Relaxed crystal structures

K2Ca(TeO3)2 (R-3m), relaxed in r2SCAN:
{"group": "R-3m", "cell": {"a": 6.045, "c": 19.202}, "sites": [["K", "6c", 0, 0, 0.1873], ["Ca", "3a", 0, 0, 0], ["Te", "6c", 0, 0, 0.3717], ["O", "18h", 0.1608, 0.8392, 0.5871]]}

CaRe2O8 (P4/nnc), relaxed in r2SCAN:
{"group": "P4/nnc", "origin": 1, "cell": {"a": 6.492, "c": 9.378}, "sites": [["Ca", "2a", 0, 0, 0], ["Re", "4d", 0.5, 0, 0.25], ["O", "16k", 0.3016, 0.0875, 0.1434]]}

CaRe2O8 (P4/nnc), relaxed in HSE06:
{"group": "P4/nnc", "origin": 1, "cell": {"a": 6.601, "c": 9.494}, "sites": [["Ca", "2a", 0, 0, 0], ["Re", "4d", 0.5, 0, 0.25], ["O", "16k", 0.3014, 0.0746, 0.1455]]}

Rb2Ca2W3O12 (P213), relaxed in r2SCAN:
{"group": "P2_13", "cell": {"a": 11.556}, "sites": [["Rb", "4a", 0.0846, 0.0846, 0.0846], ["Rb", "4a", 0.3144, 0.3144, 0.3144], ["Ca", "4a", 0.5858, 0.5858, 0.5858], ["Ca", "4a", 0.8565, 0.8565, 0.8565], ["W", "12b", 0.6273, 0.4619, 0.2726], ["O", "12b", 0.6561, 0.5113, 0.4151], ["O", "12b", 0.7589, 0.4716, 0.1952], ["O", "12b", 0.573, 0.3172, 0.2754], ["O", "12b", 0.5258, 0.5533, 0.202]]}

Cs2Ca2W3O12 (P213), relaxed in r2SCAN:
{"group": "P2_13", "cell": {"a": 11.58}, "sites": [["Cs", "4a", 0.0752, 0.0752, 0.0752], ["Cs", "4a", 0.303, 0.303, 0.303], ["Ca", "4a", 0.5861, 0.5861, 0.5861], ["Ca", "4a", 0.8581, 0.8581, 0.8581], ["W", "12b", 0.6281, 0.4578, 0.2727], ["O", "12b", 0.6497, 0.504, 0.4169], ["O", "12b", 0.7616, 0.4752, 0.1997], ["O", "12b", 0.5789, 0.3119, 0.2688], ["O", "12b", 0.5248, 0.5465, 0.2013]]}

Rb2Ca2W3O12 (P212121), relaxed in r2SCAN:
{"group": "P2_12_12_1", "cell": {"a": 11.339, "b": 11.215, "c": 11.043}, "sites": [["Rb", "4a", 0.073, 0.0725, 0.0628], ["Rb", "4a", 0.2706, 0.3054, 0.3167], ["Ca", "4a", 0.5497, 0.5885, 0.6082], ["Ca", "4a", 0.8885, 0.8363, 0.8475], ["W", "4a", 0.6484, 0.4783, 0.2701], ["W", "4a", 0.2502, 0.6142, 0.4531], ["W", "4a", 0.4338, 0.2817, 0.6186], ["O", "4a", 0.6328, 0.5213, 0.4246], ["O", "4a", 0.7994, 0.4915, 0.2281], ["O", "4a", 0.5919, 0.3354, 0.2302], ["O", "4a", 0.5732, 0.5836, 0.1776], ["O", "4a", 0.3587, 0.6691, 0.5557], ["O", "4a", 0.1469, 0.7285, 0.418], ["O", "4a", 0.3214, 0.5599, 0.3208], ["O", "4a", 0.171, 0.493, 0.5187], ["O", "4a", 0.4475, 0.4259, 0.6839], ["O", "4a", 0.5084, 0.1734, 0.708], ["O", "4a", 0.283, 0.2426, 0.5951], ["O", "4a", 0.5024, 0.2839, 0.4752]]}

Cs2CaHfO4 (I-4), relaxed in r2SCAN:
{"group": "I-4", "cell": {"a": 6.339, "c": 8.951}, "sites": [["Cs", "2b", 0, 0, 0.5], ["Cs", "2d", 0, 0.5, 0.75], ["Ca", "2c", 0, 0.5, 0.25], ["Hf", "2a", 0, 0, 0], ["O", "8g", 0.1221, 0.226, 0.1211]]}

CaRe2O8 (P-3m1), no spin, relaxed in r2SCAN:
{"group": "P-3m1", "cell": {"a": 6.191, "c": 6.179}, "sites": [["Ca", "1a", 0, 0, 0], ["Re", "2d", "1/3", "2/3", 0.2988], ["O", "2d", "1/3", "2/3", 0.5754], ["O", "6i", 0.1809, 0.8191, 0.2066]]}

CaRe2O8 (P-3m1), relaxed in HSE06:
{"group": "P-3m1", "cell": {"a": 6.188, "c": 6.804}, "sites": [["Ca", "1a", 0, 0, 0], ["Re", "2d", "1/3", "2/3", 0.2748], ["O", "2d", "1/3", "2/3", 0.5239], ["O", "6i", 0.1819, 0.8181, 0.1899]]}
